Relaxed structures from a DFT study of P on Ag's site in Ag (Fm-3m)

They can include metastable forms and reference structures, such as a clean host or a free molecule. Learned potentials proposed many of the starting structures, and made any amorphous part.

A periodic cell (Ag107P), relaxed in PBEsol:
108
Lattice="0 -12.1608 0 -12.1608 0 0 0 0 -12.1608" pbc="T T T"
Ag -0.004 -12.152 -12.157
Ag -10.147 -10.134 -12.157
Ag -2.021 -10.134 -12.157
Ag -0.004 -8.117 -12.157
Ag -10.147 -12.152 -10.14
Ag -2.021 -12.152 -10.14
Ag -8.089 -10.135 -10.14
Ag -4.08 -10.134 -10.14
P -0.005 -10.135 -10.142
Ag -10.147 -8.117 -10.14
Ag -6.084 -8.092 -10.139
Ag -2.021 -8.117 -10.14
Ag -8.114 -6.084 -10.139
Ag -4.055 -6.083 -10.139
Ag -0.004 -6.058 -10.14
Ag -10.122 -4.054 -10.14
Ag -6.084 -4.054 -10.14
Ag -2.047 -4.054 -10.14
Ag -8.114 -2.024 -10.139
Ag -4.055 -2.024 -10.139
Ag -0.004 -2.05 -10.14
Ag -6.084 -0.016 -10.14
Ag -0.004 -12.152 -8.123
Ag -10.147 -10.135 -8.123
Ag -6.084 -10.134 -8.097
Ag -2.021 -10.134 -8.122
Ag -8.115 -8.107 -8.112
Ag -4.053 -8.107 -8.112
Ag -0.004 -8.117 -8.122
Ag -10.137 -6.084 -8.112
Ag -6.084 -6.076 -8.111
Ag -2.031 -6.085 -8.112
Ag -8.107 -4.054 -8.111
Ag -4.062 -4.054 -8.111
Ag -0.004 -4.054 -8.097
Ag -10.137 -2.023 -8.112
Ag -6.084 -2.031 -8.111
Ag -2.031 -2.023 -8.112
Ag -8.115 -0.001 -8.112
Ag -4.053 -0.001 -8.112
Ag -8.114 -10.134 -6.089
Ag -4.054 -10.134 -6.089
Ag -0.004 -10.134 -6.064
Ag -10.137 -8.106 -6.09
Ag -6.084 -8.106 -6.081
Ag -2.031 -8.107 -6.09
Ag -8.109 -6.079 -6.084
Ag -4.059 -6.079 -6.084
Ag -0.004 -6.083 -6.089
Ag -10.136 -4.053 -6.081
Ag -6.084 -4.054 -6.085
Ag -2.032 -4.054 -6.081
Ag -8.109 -2.029 -6.084
Ag -4.059 -2.029 -6.084
Ag -0.003 -2.024 -6.089
Ag -10.137 -0.001 -6.09
Ag -6.084 -0.002 -6.081
Ag -2.031 -0.001 -6.09
Ag -10.122 -10.134 -4.06
Ag -6.084 -10.134 -4.059
Ag -2.046 -10.134 -4.06
Ag -8.107 -8.106 -4.059
Ag -4.062 -8.106 -4.059
Ag -0.004 -8.092 -4.06
Ag -10.136 -6.076 -4.059
Ag -6.084 -6.08 -4.059
Ag -2.032 -6.076 -4.059
Ag -8.11 -4.054 -4.059
Ag -4.058 -4.054 -4.059
Ag -0.004 -4.054 -4.059
Ag -10.136 -2.031 -4.059
Ag -6.084 -2.028 -4.059
Ag -2.032 -2.031 -4.059
Ag -8.107 -0.002 -4.059
Ag -4.062 -0.002 -4.059
Ag -0.004 -0.016 -4.059
Ag -0.004 -10.134 -2.055
Ag -8.114 -10.134 -2.03
Ag -4.055 -10.134 -2.03
Ag -10.137 -8.107 -2.028
Ag -6.084 -8.106 -2.037
Ag -2.031 -8.107 -2.028
Ag -8.109 -6.079 -2.034
Ag -4.059 -6.079 -2.034
Ag -0.004 -6.083 -2.03
Ag -10.136 -4.054 -2.037
Ag -6.084 -4.054 -2.033
Ag -2.032 -4.054 -2.037
Ag -8.109 -2.029 -2.034
Ag -4.059 -2.029 -2.034
Ag -0.004 -2.024 -2.03
Ag -10.137 -0.001 -2.028
Ag -6.084 -0.002 -2.037
Ag -2.031 -0.001 -2.028
Ag -6.084 -10.134 -0.022
Ag -8.115 -8.107 -0.006
Ag -4.053 -8.107 -0.006
Ag -10.137 -6.085 -0.006
Ag -6.084 -6.076 -0.007
Ag -2.031 -6.085 -0.006
Ag -8.106 -4.054 -0.007
Ag -4.062 -4.054 -0.007
Ag -0.004 -4.054 -0.022
Ag -10.137 -2.023 -0.006
Ag -6.084 -2.031 -0.007
Ag -2.032 -2.023 -0.007
Ag -8.115 -0.001 -0.006
Ag -4.053 -0.001 -0.006
